Relaxed surfaces of TiSrGa2N4 (P3121)

Miller indices refer to the conventional cell with roughly a = 5.3 Å, c = 13.0 Å. A slab's termination, or an adsorbate's site, needn't be the most stable one. Unless it was free, the lattice is the bulk crystal's, which may come from another functional.

A (0001) slab (12 Ga, 24 N, 6 Sr and 6 Ti atoms), relaxed in r2SCAN with the first 18 atoms held:
48
Lattice="5.3088 0 0 0 9.1952 0 0 0 28.3465" pbc="T T F"
Sr 1.09 1.888 12.015
Sr 3.744 6.486 12.015
N 3.783 2.097 12.684
N 1.129 6.695 12.684
Ga 3.206 0.273 13.141
Ga 0.551 4.87 13.141
N 1.51 3.518 14.145
N 4.165 8.115 14.145
N 1.507 0.451 14.202
Ti 3.421 3.271 14.173
N 4.162 5.048 14.202
Ti 0.766 7.868 14.173
Ga 0.815 1.957 15.206
Ga 3.47 6.555 15.206
N 4.256 2.37 15.663
N 1.601 6.968 15.663
Sr 3.129 0 16.331
Sr 0.474 4.598 16.331
Sr 1.231 7.175 7.755
N 0.084 4.941 8.268
N 2.453 0.004 8.411
Ga 1.431 1.397 9.081
Ga 4.13 5.854 9.235
Ti 1.153 4.488 9.744
N 2.35 6.051 9.805
N 4.99 7.544 9.816
Ti 3.778 9.093 9.759
N 5.004 1.38 9.868
N 2.269 2.917 9.883
Ga 3.969 2.811 10.761
Ga 1.312 7.497 10.881
N 5.197 4.335 11.243
N 2.623 8.88 11.336
N 4.277 6.797 17.022
N 1.6 2.231 17.06
Ga 3.503 2.61 17.476
Ga 0.829 7.182 17.568
N 1.599 5.562 18.407
N 1.592 8.734 18.419
N 4.183 1.028 18.629
Ti 0.829 1.275 18.59
N 4.252 4.025 18.601
Ti 3.509 5.886 18.588
Ga 0.808 4.092 19.194
Ga 3.327 8.581 19.24
N 3.903 7.024 19.952
N 1.224 2.485 20.07
Sr 3.72 2.57 20.598

A (10-10) slab (18 Ga, 36 N, 9 Sr and 9 Ti atoms), relaxed in r2SCAN:
72
Lattice="5.3088 0 0 0 12.9465 0 0 0 29.0503" pbc="T T F"
Sr 3.671 10.8 7.772
N 1.635 12.151 7.954
N 2.469 8.716 8.343
N 3.206 2.32 8.379
Ga 2.784 0.557 8.515
Ti 3.142 4.074 8.755
N 1.426 4.473 8.937
Ga 3.856 7.882 9.041
N 4.212 12.686 9.512
Sr 0.323 2.202 9.553
Ga 0.663 11.919 9.562
N 5.282 7.132 9.767
Ti 1.248 8.633 9.829
N 5.298 10.041 10.042
Ga 0.545 5.335 10.285
N 4.14 4.299 10.412
N 1.613 0.027 10.942
Ti 3.515 12.907 11.261
N 2.387 8.625 11.379
Ga 4.034 9.662 11.589
Ga 3.52 3.247 11.879
Sr 3.773 6.392 11.944
N 4.336 1.485 12.095
N 1.124 5.82 12.101
N 1.662 2.867 12.331
N 3.855 11.409 12.422
Ga 0.905 1.095 12.45
Sr 1.162 10.817 12.601
Ga 1.328 7.601 12.842
N 5.017 8.634 12.983
Ti 0.818 4.309 13.271
N 4.217 4.317 13.49
N 1.569 0.029 14.001
Ga 3.264 11.934 14.218
N 2.641 7.154 14.259
Sr 3.18 2.158 14.525
Ti 3.846 8.631 14.525
Ga 3.264 5.328 14.832
N 2.641 10.108 14.791
N 1.569 4.287 15.05
N 4.217 12.945 15.56
Ti 0.818 0.007 15.78
N 5.017 8.628 16.068
Ga 1.328 9.661 16.208
Sr 1.162 6.445 16.449
Ga 0.905 3.221 16.6
N 3.855 5.853 16.628
N 1.662 1.448 16.72
N 1.124 11.442 16.949
N 4.336 2.83 16.956
Sr 3.773 10.87 17.106
Ga 3.52 1.068 17.172
Ga 4.034 7.6 17.462
N 2.387 8.637 17.671
Ti 3.515 4.355 17.789
N 1.613 4.289 18.108
N 4.14 0.016 18.639
Ga 0.545 11.927 18.765
N 5.298 7.221 19.009
Ti 1.248 8.629 19.221
N 5.282 10.13 19.283
Sr 0.323 2.113 19.497
N 4.212 4.576 19.538
Ga 0.663 5.343 19.488
Ga 3.856 9.38 20.009
N 1.426 12.789 20.113
Ti 3.142 0.242 20.295
Ga 2.784 3.758 20.536
N 3.206 1.996 20.671
N 2.469 8.546 20.707
N 1.635 5.111 21.096
Sr 3.671 6.462 21.279

A (0001) slab (6 Ga, 12 N, 3 Sr and 3 Ti atoms), relaxed in r2SCAN with the first 8 atoms held:
24
Lattice="5.3088 0 0 -2.6544 4.5976 0 0 0 27.6782" pbc="T T F"
Sr 3.129 0 12.015
N 1.601 2.228 12.684
Ga 3.47 2.64 13.141
N -1.147 4.147 14.145
N 4.165 1.08 14.202
Ti 0.766 1.327 14.173
Ga 0.551 4.325 15.206
N 1.129 2.5 15.663
Sr 0.993 2.017 7.711
N 3.838 2.116 8.253
Ga 3.362 0.46 9.024
Ti -1.823 3.285 9.747
N 1.539 0.515 9.768
N 1.548 3.522 9.776
Ga 0.843 1.958 10.918
N -1.049 2.38 11.261
Sr 3.73 2.687 16.3
N 2.59 0.288 16.98
Ga 1.335 1.68 17.62
N -0.4 1.61 18.4
Ti 3.795 0.036 18.538
N 2.342 3.127 18.459
Ga -1.26 3.097 19.258
N -0.145 4.408 19.86

A (01-11) slab (18 Ga, 36 N, 9 Sr and 9 Ti atoms), relaxed in r2SCAN with the first 26 atoms held:
72
Lattice="5.3088 0 0 -2.6544 13.7386 0 0 0 28.1098" pbc="T T F"
N 4.162 5.729 11.745
Sr 0.474 3.572 12.033
N 4.162 1.415 12.32
Sr -1.564 8.27 12.368
Ga 0.551 0.474 12.843
N 1.129 7.711 12.788
N -0.363 10.671 12.766
Ga 1.288 9.674 12.956
Ga 3.47 5.287 13.501
N 1.51 1.873 13.782
Ti 3.421 1.983 14.005
N 1.601 4.995 14.042
N 2.579 12.705 13.957
Ti -1.532 11.21 14.199
N 4.256 3.688 14.355
Ti 0.766 6.7 14.393
N 2.579 9.716 14.44
N -1.144 6.809 14.616
Ga 0.815 3.395 14.897
Ga 1.288 12.747 15.441
N 3.783 0.972 15.609
Ga 3.206 8.208 15.554
N -0.363 11.75 15.632
Sr 1.09 0.412 16.03
N 1.507 7.268 16.077
Sr 3.129 5.11 16.365
Sr 3.007 1.938 7.738
N 1.451 0.047 8.048
Sr 1.18 6.809 8.072
N 2.322 9.024 8.443
N 3.762 6.284 8.561
Ga 0.119 12.783 8.839
Ga -1.517 8.125 9.025
Ga 0.688 3.72 9.235
N 4.023 0.379 9.443
Ti 0.632 0.498 9.647
N 4.158 3.433 9.652
N 0 11.156 9.661
Ti 1.24 9.697 9.802
N 1.555 2.2 10.034
Ti 3.391 5.195 10.013
N 0.019 8.21 10.112
N 1.442 5.274 10.175
Ga 3.402 1.861 10.608
Ga -1.347 11.192 11.09
Ga 0.539 6.68 11.227
N -1.543 13.183 11.213
N 2.328 10.205 11.308
Sr 1.107 12.579 11.754
N 1.484 2.94 16.673
Sr 1.09 9.808 16.65
N -1.542 9.25 17.131
N 2.34 12.223 17.058
Ga 3.182 2.017 17.214
Ga -1.352 11.205 17.323
Ga 0.753 6.826 18.024
N 2.683 0.464 18.266
N 4.107 3.413 18.303
N -1.116 6.529 18.314
Ti 0.761 3.482 18.434
Ti 1.249 12.715 18.576
N 1.571 5.2 18.68
Ti 3.277 8.238 18.748
N 0.022 11.271 18.719
N 1.39 8.429 18.85
Ga 3.378 5.045 19.059
Ga 1.157 0.541 19.372
Ga 0.181 9.643 19.61
N 1.15 2.366 19.857
N 2.335 13.383 19.935
N -1.323 8.915 20.291
Sr 3.863 1.838 20.382

A (11-22) slab (30 Ga, 60 N, 15 Sr and 15 Ti atoms), relaxed in r2SCAN with the first 45 atoms held:
120
Lattice="9.1952 0 0 0 13.9927 0 0 0 27.9838" pbc="T T F"
N 1.531 2.09 11.77
N 7.664 2.143 11.791
N 2.097 5.172 11.777
N 5.678 11.432 11.887
N 8.744 11.38 11.863
Ti 3.271 6.688 12.007
N 2.5 12.928 12.088
Sr 7.307 13.561 12.306
Ga 6.555 7.624 12.444
N 4.325 3.385 12.612
Sr 0 8.795 12.555
N 5.048 6.433 12.703
N 8.115 6.379 12.684
Ga 1.685 0.535 12.916
Ti 4.598 1.553 13.155
N 2.37 7.749 13.344
Ga 2.64 9.707 13.298
Ti 5.925 10.681 13.644
Ga 7.51 2.445 13.699
Ga 8.923 11.717 13.837
Sr 1.888 3.561 13.944
Ga 4.87 4.807 13.872
N 6.825 8.986 13.851
N 0.273 13.615 13.938
N 3.067 1.136 14.247
N 6.128 1.083 14.225
N 6.695 4.165 14.233
N 1.08 10.425 14.343
N 4.147 10.373 14.319
Ti 7.868 5.681 14.463
N 7.098 11.921 14.544
Sr 2.71 12.554 14.762
Ga 1.957 6.617 14.9
Sr 4.598 7.788 15.011
N 8.922 2.378 15.068
N 3.518 5.372 15.14
N 0.451 5.426 15.159
Ga 6.283 13.52 15.372
Ti 0 0.546 15.611
N 6.968 6.742 15.8
Ga 7.238 8.7 15.754
Ti 1.327 9.674 16.1
Ga 2.913 1.438 16.155
N 2.228 7.979 16.307
Ga 4.325 10.71 16.293
N 4.275 5.258 7.874
Ti 4.55 3.537 8.313
N 2.663 9.599 8.358
Ga 2.51 11.372 8.69
Ti 6.024 12.291 8.823
Ga 7.434 4.665 9.013
Sr 1.958 5.427 8.954
Ga 4.861 6.541 9.046
N 6.857 10.688 9.013
N 6.774 6.481 9.138
N 6.199 3.214 9.237
Ga 8.874 13.659 9.243
N 0.227 1.405 9.265
N 4.173 12.293 9.291
N 3.197 3.174 9.437
N 1.086 12.405 9.413
Ti 7.802 8.086 9.482
N 7 13.736 9.55
Sr 2.61 0.667 9.767
Ga 1.938 8.658 9.809
N 8.936 4.46 10.09
N 3.521 7.328 10.145
N 0.332 7.536 10.056
Sr 4.6 9.694 10.132
Ga 6.347 1.517 10.353
Ti 0.019 2.528 10.683
Ga 7.253 10.729 10.91
N 6.969 8.731 10.958
Ti 1.325 11.674 11.225
Ga 2.92 3.438 11.293
Ga 4.324 12.771 11.331
N 4.893 0.659 11.404
Ga 0.259 5.869 11.37
N 2.212 9.978 11.354
Sr 6.491 4.509 11.629
Ga 0.321 3.798 16.314
Sr 6.467 2.62 16.368
N 4.892 12.588 16.377
N 1.5 0.113 16.703
N 7.627 0.181 16.661
N 2.146 3.19 16.674
N 8.74 9.358 16.726
N 5.685 9.407 16.786
Ti 3.305 4.713 16.925
N 2.475 10.924 16.964
Sr 7.328 11.462 17.033
Ga 6.513 5.652 17.326
N 8.128 4.383 17.464
N 4.355 1.286 17.562
N 5.06 4.403 17.56
Sr 9.193 6.843 17.643
Ga 1.655 12.483 17.877
Ti 4.609 13.411 18.142
N 2.448 5.781 18.323
Ga 2.635 7.798 18.276
Ga 7.128 0.567 18.47
Ti 5.966 8.639 18.631
Ga 4.846 2.789 18.782
N 6.695 6.842 18.783
Ga 9.022 9.708 18.785
N 0.134 11.716 18.869
N 6.79 2.306 19.051
N 3.116 12.929 19.06
Ti 8.003 3.768 19.216
N 4.223 8.367 19.2
N 1.206 8.59 19.234
N 6.327 13.042 19.175
Sr 2.071 1.282 19.282
Ga 2.047 4.234 19.389
N 7.187 9.982 19.446
N 0.455 3.332 19.728
Sr 2.821 10.42 19.779
Ga 7.599 11.79 19.752
Sr 4.619 5.932 19.876
N 3.536 3.302 20.003
